Relaxed structures: Pnma SrHfO3(010) on Fm-3m PbS(100)

1 cell of SrHfO3(010) on 2 of PbS(100), with [100] along [001]; the film is strained by +3.2% and +2.9% in the plane and −1.4% along its normal. The learned potential PET-MAD placed the film on the substrate, for up to three pairs of terminations. DFT then relaxed up to 6 Å on each side of the interface, with the rest of the substrate held and the rest of the film rigid, and the same atoms of each slab alone.

The strained slab of Pnma SrHfO3(010) alone (10 Hf, 30 O and 10 Sr atoms), relaxed in r2SCAN+rVV10:
50
Lattice="4.2033 4.2033 0 -4.2033 4.2033 0 0 0 32" pbc="T T F"
O -2.115 4.172 6.913
O -0.023 6.282 6.952
Hf -2.083 6.228 7.142
Hf 2.039 6.319 7.142
O -0.023 2.069 7.301
O 2.074 4.173 7.31
Sr 0.007 4.145 8.897
Sr 4.158 4.204 8.892
O -1.878 5.979 9.044
O 1.821 6.56 9.044
O -0.019 2.231 10.781
O 2.237 4.177 10.754
Hf 2.05 2.058 11.075
Hf 2.067 6.246 11.074
O -0.02 6.129 11.341
O -2.269 4.176 11.366
O -1.768 1.82 13.058
O 1.858 2.45 13.058
Sr -0.133 4.092 13.06
Sr -0.108 8.266 13.058
O -2.327 4.177 14.772
O -0.024 6.07 14.789
Hf -2.123 6.279 15.066
Hf 2.081 6.28 15.066
O -0.02 2.287 15.342
O 2.287 4.179 15.358
Sr 0.062 0.086 17.074
Sr 0.087 4.263 17.074
O -1.902 5.906 17.073
O 1.725 6.534 17.073
O -0.019 2.287 18.803
O 2.29 4.179 18.788
Hf -2.123 6.279 19.081
Hf 2.081 6.28 19.081
O -2.328 4.177 19.375
O -0.023 6.069 19.357
O -1.757 1.828 21.08
O 1.847 2.455 21.08
Sr -0.134 4.092 21.055
Sr -0.111 8.268 21.056
O -2.39 4.17 22.816
O -0.029 6.01 22.816
Hf -2.073 2.098 23.132
Hf 2.099 2.129 23.132
O -0.016 2.374 23.382
O 2.377 4.185 23.387
Sr -3.922 4.255 24.884
Sr 0.056 4.483 24.882
O -1.962 5.831 25.077
O 1.63 6.446 25.076

The interface (10 Hf, 30 O, 16 Pb, 16 S and 10 Sr atoms), relaxed in r2SCAN+rVV10:
82
Lattice="4.2033 4.2033 0 -4.2033 4.2033 0 0 0 56" pbc="T T F"
Pb -2.097 2.104 7.209
Pb -2.097 6.307 7.209
S 0.006 0.008 7.255
S 0.006 4.211 7.255
S -2.096 2.099 9.986
Pb -4.201 4.201 10.03
Pb 0.003 4.201 10.03
S -2.096 6.302 9.986
S 0 0 13.139
Pb -2.102 2.102 13.139
Pb 2.102 2.102 13.139
S 0 4.203 13.139
Pb 0 0 16.111
S -2.102 2.102 16.111
S 2.102 2.102 16.111
Pb 0 4.203 16.111
S 0 0 19.083
Pb -2.102 2.102 19.083
Pb 2.102 2.102 19.083
S 0 4.203 19.083
Pb 0 0 22.055
S -2.102 2.102 22.055
S 2.102 2.102 22.055
Pb 0 4.203 22.055
Pb 2.094 2.108 25.004
S -0.013 4.208 25.042
Pb 2.107 6.294 25.004
S 0.011 8.392 25.042
S -2.081 2.081 27.99
S 2.083 2.122 27.989
Pb -0.059 4.247 28.081
Pb 0.039 8.352 28.08
O -0.353 4.375 30.613
O 0.167 8.059 30.613
Sr -2.081 2.297 30.861
Sr -1.913 6.329 30.86
O 0.194 2.108 32.377
O 2.103 4.401 32.384
Hf -0.005 0.032 32.604
Hf 0.026 4.204 32.604
O -2.105 4.046 32.894
O -0.162 6.307 32.896
O -0.24 0.367 34.643
O 0.348 3.955 34.643
Sr -2.19 6.196 34.665
Sr 1.99 6.225 34.667
O -0.209 6.305 36.349
O -2.109 3.994 36.366
Hf -0.004 4.204 36.644
Hf 4.198 4.204 36.644
O 0.202 2.104 36.936
O 2.099 4.415 36.919
Sr -1.998 2.188 38.652
Sr 2.181 2.214 38.651
O -0.36 4.459 38.651
O 0.217 8.034 38.651
O 0.205 2.103 40.366
O 2.099 4.415 40.381
Hf -0.004 4.204 40.659
Hf 4.198 4.204 40.659
O -2.108 3.993 40.934
O -0.209 6.304 40.953
O -0.227 0.374 42.666
O 0.35 3.948 42.666
Sr -2.193 6.191 42.666
Sr 1.985 6.22 42.667
O -2.109 3.994 44.396
O -0.209 6.305 44.379
Hf -0.023 4.165 44.652
Hf 4.158 4.187 44.652
O 2.096 4.418 44.933
O 0.205 2.101 44.959
O -0.266 4.454 46.681
O 0.215 8.11 46.682
Sr 2.076 2.124 46.844
Sr 2.115 6.284 46.84
O -0.015 2.087 48.429
O 2.086 4.19 48.438
Hf -0.05 4.24 48.588
Hf 0.026 8.359 48.587
O -2.117 4.194 48.763
O -0.011 6.291 48.794

The strained slab of Pnma SrHfO3(010) alone (10 Hf, 30 O and 10 Sr atoms), relaxed in r2SCAN+rVV10:
50
Lattice="4.2033 4.2033 0 -4.2033 4.2033 0 0 0 32" pbc="T T F"
O -0.452 4.373 6.927
O 0.161 7.96 6.927
Sr -2.026 2.407 7.127
Sr -1.803 6.386 7.125
O 0.3 2.112 8.617
O 2.105 4.511 8.624
Hf 0.018 0.055 8.873
Hf 0.047 4.229 8.873
O -2.114 3.936 9.188
O -0.273 6.3 9.189
O -0.245 0.372 10.919
O 0.352 3.951 10.919
Sr -2.194 6.192 10.957
Sr 1.984 6.221 10.957
O -2.111 3.993 12.645
O -0.211 6.304 12.628
Hf -0.006 4.203 12.922
Hf 4.196 4.203 12.922
O 0.2 2.103 13.214
O 2.097 4.414 13.198
Sr -2 2.187 14.93
Sr 2.179 2.213 14.93
O -0.362 4.458 14.93
O 0.215 8.033 14.929
O 0.203 2.102 16.644
O 2.098 4.413 16.659
Hf -0.006 4.203 16.937
Hf 4.197 4.203 16.938
O -2.11 3.992 17.213
O -0.211 6.303 17.231
O -0.229 0.373 18.945
O 0.348 3.946 18.945
Sr -2.195 6.19 18.945
Sr 1.984 6.219 18.946
O -2.111 3.993 20.675
O -0.211 6.304 20.658
Hf -0.025 4.163 20.93
Hf 4.157 4.186 20.931
O 0.203 2.1 21.238
O 2.094 4.417 21.212
O -0.268 4.453 22.96
O 0.214 8.109 22.96
Sr 2.074 2.123 23.123
Sr 2.113 6.283 23.118
O -0.017 2.086 24.708
O 2.084 4.189 24.716
Hf -0.052 4.239 24.866
Hf 0.024 8.358 24.866
O -2.119 4.193 25.042
O -0.013 6.29 25.073
